Relaxed point defects in Zr3RuO (Cmcm)

Each is one defect in a periodic cell, named by the atoms that it adds and removes. Nearby atoms may have rearranged, and its site needn't be the most stable one. Unless it was free, the lattice is the bulk crystal's, which may come from another functional.

One interstitial O atom (O15Ru14Zr42), relaxed in r2SCAN with the lattice free:
71
Lattice="0 0 8.9015 11.5332 5.763 0 23.0664 23.0521 0" pbc="T T T"
O 8.239 5.767 0
O 16.493 11.532 0.005
O 18.124 17.293 0
O 21.404 17.295 0.005
Zr 6.588 4.198 0.524
Zr 11.523 9.986 0.534
Zr 14.84 9.986 0.534
Zr 16.487 15.729 0.529
Zr 19.775 15.724 0.524
Zr 32.943 27.255 0.529
Zr 24.715 21.462 0.565
Ru 4.942 2.834 2.22
Zr 8.258 6.416 2.22
Zr 11.536 6.425 2.22
Ru 9.888 8.597 2.22
Ru 13.182 8.6 2.22
Zr 13.182 12.182 2.22
Zr 16.49 12.191 2.22
Ru 14.832 14.355 2.22
Ru 18.127 14.363 2.22
Zr 18.106 17.942 2.22
Zr 21.407 17.954 2.22
Ru 23.065 20.118 2.22
Zr 26.361 23.714 2.22
Ru 31.303 25.889 2.22
Zr 6.588 4.198 3.915
Zr 11.523 9.986 3.906
Zr 14.84 9.986 3.906
Zr 16.487 15.729 3.911
Zr 19.775 15.724 3.915
Zr 24.715 21.462 3.875
Zr 32.943 27.255 3.911
O 8.239 5.767 4.44
O 13.182 11.542 4.441
O 16.493 11.532 4.434
O 18.124 17.293 4.44
O 21.404 17.295 4.434
O 23.099 23.025 4.45
O 26.331 23.025 4.45
Zr 9.892 7.324 4.977
Zr 13.182 7.422 4.986
Zr 14.844 13.089 4.973
Zr 18.147 13.085 4.967
Zr 19.75 18.848 4.967
Zr 23.053 18.852 4.973
Zr 28.005 24.613 4.977
Ru 3.352 3.047 6.671
Zr 8.235 5.099 6.671
Ru 11.478 8.81 6.671
Zr 13.182 10.889 6.671
Zr 16.493 10.902 6.671
Ru 16.527 14.399 6.671
Ru 19.784 14.457 6.671
Zr 18.129 16.625 6.671
Zr 21.404 16.665 6.671
Ru 21.37 20.162 6.671
Ru 24.715 20.154 6.671
Zr 23.001 22.297 6.671
Zr 26.429 22.297 6.671
O 24.715 23.431 6.671
Ru 29.646 25.983 6.671
Zr 9.892 7.324 8.364
Zr 13.182 7.422 8.356
Zr 14.844 13.089 8.368
Zr 18.147 13.085 8.374
Zr 19.75 18.848 8.374
Zr 23.053 18.852 8.368
Zr 28.005 24.613 8.364
O 13.182 11.542 8.9
O 23.099 23.025 8.891
O 26.331 23.025 8.891
